Relaxed point defects in BaO (P63/mmc)

Each is one defect in a periodic cell, named by the atoms that it adds and removes. Nearby atoms may have rearranged, and its site needn't be the most stable one. Unless it was free, the lattice is the bulk crystal's, which may come from another functional.

Cs in place of one Ba atom (Ba23CsO24, charge -1), loosely relaxed in r2SCAN:
48
Lattice="9.0769 0 -5.5756 -4.5385 7.8608 -5.5756 4.5385 7.8608 5.5756" pbc="T T T"
Ba 4.541 5.23 -6.971
O 2.282 6.548 -6.968
O 6.803 6.557 -6.974
Ba 2.285 9.173 -7.035
Ba 6.812 9.197 -7.04
O 4.542 10.477 -6.784
O 6.554 1.157 -4.183
Ba 4.471 2.624 -4.168
Cs 9.078 2.624 -4.186
O 0.028 5.225 -4.19
O 4.51 5.258 -4.185
O 9.082 5.539 -4.184
Ba -2.222 6.495 -4.173
Ba 2.249 6.561 -4.186
Ba 6.775 6.606 -4.197
O -2.015 9.027 -4.187
O 2.299 9.151 -4.176
O 6.815 9.193 -4.182
Ba 0.075 10.469 -4.201
Ba 4.545 10.486 -4.177
Ba 9.07 10.472 -4.185
O 4.499 13.099 -4.182
O 9.084 13.079 -4.185
Ba 6.769 14.34 -4.202
O 0.007 2.625 -1.588
Ba 9.061 5.219 -1.457
O 4.537 2.62 -1.396
Ba 4.545 5.237 -1.396
O 2.281 6.54 -1.407
O 6.802 6.553 -1.391
O 11.337 6.552 -1.401
Ba 2.271 9.156 -1.396
Ba 6.802 9.175 -1.394
O 0.015 10.493 -1.39
O 4.533 10.486 -1.401
O 9.08 10.478 -1.403
Ba -0.013 13.108 -1.399
Ba 4.545 13.109 -1.393
O 2.262 14.401 -1.408
Ba 2.252 1.303 -1.33
Ba 0.007 5.232 -1.328
Ba 11.366 9.188 -1.331
O 4.561 5.243 1.39
Ba 2.313 6.617 1.403
Ba 6.808 6.56 1.388
O 6.795 9.149 1.388
O 2.256 9.202 1.385
Ba 4.542 10.47 1.378

Cs in place of one Ba atom (Ba23CsO24, charge +1), relaxed in r2SCAN:
48
Lattice="9.0769 0 -5.5756 -4.5385 7.8608 -5.5756 4.5385 7.8608 5.5756" pbc="T T T"
O 2.269 6.507 -6.959
O 6.905 6.514 -6.98
Ba 2.177 9.131 -7.009
Ba 4.555 5.261 -6.945
O 4.527 10.252 -6.811
Ba 6.805 9.106 -6.709
Ba 4.511 2.622 -4.251
O 6.57 1.137 -4.181
Cs 9.276 1.728 -4.197
O 10.189 4.349 -4.187
O 4.532 5.275 -4.17
O 9.073 5.339 -4.177
Ba 2.219 6.538 -4.171
O 6.766 9.1 -4.177
O 2.007 9.188 -4.168
Ba -0.122 10.554 -4.187
O 4.618 12.949 -4.197
O 9.247 13.103 -4.167
Ba 6.817 14.286 -4.219
O 0.011 5.139 -4.148
Ba -2.125 6.404 -4.1
Ba 6.804 6.482 -4.149
Ba 4.393 10.368 -4.149
Ba 9.063 10.488 -4.13
Ba 2.265 1.23 -1.68
O -0.006 2.408 -1.563
Ba 9.245 4.972 -1.52
O -0.107 10.464 -1.456
Ba 4.556 5.186 -1.427
O 6.919 6.425 -1.435
O 2.3 6.497 -1.393
O 11.45 6.477 -1.396
Ba 2.157 9.118 -1.384
Ba 6.789 9.101 -1.415
Ba 11.3 9.113 -1.372
O 4.492 10.37 -1.407
O 9.012 10.497 -1.401
Ba 4.574 13.022 -1.415
Ba 0.121 13.084 -1.377
O 4.42 2.59 -1.311
Ba 0.124 4.994 -1.265
O 2.377 14.438 -1.2
Ba 6.98 6.442 1.238
O 6.819 9.083 1.347
Ba 4.486 10.409 1.331
O 4.751 5.172 1.401
Ba 2.486 6.564 1.401
O 2.185 9.184 1.386

Cs in place of one Ba atom (Ba23CsO24, atomic moments summing to 0.2 μB), loosely relaxed in r2SCAN:
48
Lattice="9.0769 0 -5.5756 -4.5385 7.8608 -5.5756 4.5385 7.8608 5.5756" pbc="T T T"
Ba 4.538 5.245 -6.964
O 6.895 6.44 -6.952
O 2.265 6.508 -6.958
Ba 2.196 9.123 -7.021
Ba 6.83 9.077 -6.83
O 4.543 10.269 -6.805
O 6.453 1.115 -4.183
Cs 9.176 1.849 -4.19
Ba 4.446 2.631 -4.211
O 10.141 4.429 -4.188
O 0.08 5.079 -4.155
O 4.51 5.289 -4.173
O 9.065 5.467 -4.181
Ba 6.766 6.505 -4.169
Ba 2.219 6.552 -4.164
O 6.809 9.081 -4.196
O 2.142 9.185 -4.171
Ba 4.483 10.352 -4.162
Ba 0.009 10.537 -4.192
Ba 9.049 10.481 -4.152
O 4.616 12.926 -4.2
O 9.143 13.095 -4.174
Ba 6.777 14.3 -4.217
Ba -2.12 6.29 -4.121
Ba 2.281 1.196 -1.551
O 0 2.414 -1.564
Ba 9.215 4.998 -1.523
O 4.461 2.61 -1.359
Ba 4.554 5.203 -1.409
O 6.911 6.414 -1.428
O 2.299 6.521 -1.388
O 11.401 6.51 -1.397
Ba 2.19 9.135 -1.388
Ba 6.817 9.065 -1.405
Ba 11.283 9.137 -1.36
O 4.538 10.334 -1.398
O -0.068 10.48 -1.408
O 9.002 10.492 -1.4
Ba 4.592 12.98 -1.412
Ba 0.073 13.083 -1.389
Ba 0.132 5.01 -1.269
O 2.366 14.328 -1.322
Ba 6.978 6.438 1.304
O 4.714 5.252 1.391
Ba 2.477 6.604 1.41
O 6.821 9.052 1.39
O 2.192 9.212 1.39
Ba 4.526 10.368 1.363
